Relaxed structures: In0.8125Ga0.1875As0.75P0.25/In0.6875Ga0.3125As0.5P0.5 on InP(001)

Each layer is strained to the substrate's lattice, and an alloy is one quasirandom cell.

A superlattice of the two layers (As31Ga11In37P17), relaxed in r2SCAN:
96
Lattice="8.3226 0 0 0 8.3226 0 0 0 35.4984" pbc="T T T"
In 8.294 8.256 0.742
Ga 4.186 8.305 0.756
Ga 4.187 4.188 0.868
In 8.289 4.226 0.887
As 2.178 8.288 2.148
P 2.2 4.205 2.201
As 6.14 8.311 2.219
P 6.114 4.189 2.265
In 2.137 2.105 3.652
In 6.184 2.116 3.73
In 2.181 6.229 3.752
In 6.137 6.224 3.79
As 0.022 2.106 5.186
As 0.011 6.221 5.205
As 4.135 1.995 5.332
P 4.145 6.323 5.363
In 0.005 0.005 6.736
Ga 4.151 8.278 6.717
In 0.052 4.159 6.799
In 4.119 4.193 6.767
As 2.195 8.315 8.194
As 6.125 8.315 8.181
P 2.105 4.165 8.29
As 6.227 4.162 8.279
In 2.153 2.1 9.758
In 6.17 2.057 9.796
In 2.144 6.22 9.769
In 6.178 6.26 9.806
As 0.011 2.075 11.237
As 0.012 6.245 11.249
As 4.149 2.095 11.457
As 4.148 6.226 11.461
In 0.017 0 12.789
Ga 4.152 0.002 12.785
In 0.008 4.159 12.804
Ga 4.157 4.158 12.853
As 2.19 0.005 14.244
P 2.181 4.156 14.197
P 6.146 4.165 14.169
As 6.141 8.319 14.211
In 6.197 2.142 15.701
In 2.159 6.184 15.737
In 6.166 6.18 15.721
In 2.135 2.138 15.755
As 8.303 2.116 17.244
As 8.317 6.21 17.204
P 4.17 6.195 17.276
As 4.193 2.121 17.351
In 0.003 4.183 18.847
In 4.196 8.246 18.752
In 8.288 8.307 18.756
In 4.166 4.236 18.884
P 2.072 4.184 20.312
As 2.089 8.316 20.255
As 6.233 8.218 20.387
As 6.259 4.269 20.466
In 2.109 2.113 21.767
In 2.056 6.228 21.806
In 6.214 2.054 21.884
Ga 6.276 6.275 21.892
P 8.253 6.329 23.22
As 0.046 1.985 23.341
As 4.23 6.234 23.304
As 4.113 2.095 23.441
Ga 0.057 8.228 24.644
In 0.005 4.239 24.685
Ga 4.1 8.279 24.701
Ga 4.152 4.209 24.755
As 6.258 8.307 25.941
P 6.156 4.179 26.026
P 2.063 8.191 26.007
P 2.161 4.28 26.088
In 2.056 2.056 27.409
Ga 2.09 6.253 27.437
In 6.272 2.103 27.461
In 6.228 6.224 27.505
P 0.12 6.233 28.81
P 4.036 6.258 28.823
P 0.01 2.091 28.931
As 4.155 2.069 28.962
In 0.009 8.283 30.336
In 0.056 4.203 30.364
In 4.101 4.256 30.384
In 4.151 8.229 30.407
P 2.079 4.186 31.889
As 6.238 4.298 31.895
As 2.065 8.313 31.931
As 6.254 8.188 31.952
In 6.209 2.104 33.338
In 2.118 2.147 33.381
In 2.056 6.19 33.431
Ga 6.262 6.216 33.432
P 8.214 6.196 34.777
As 8.311 2.123 34.856
As 4.255 6.215 34.905
As 4.178 2.115 34.989
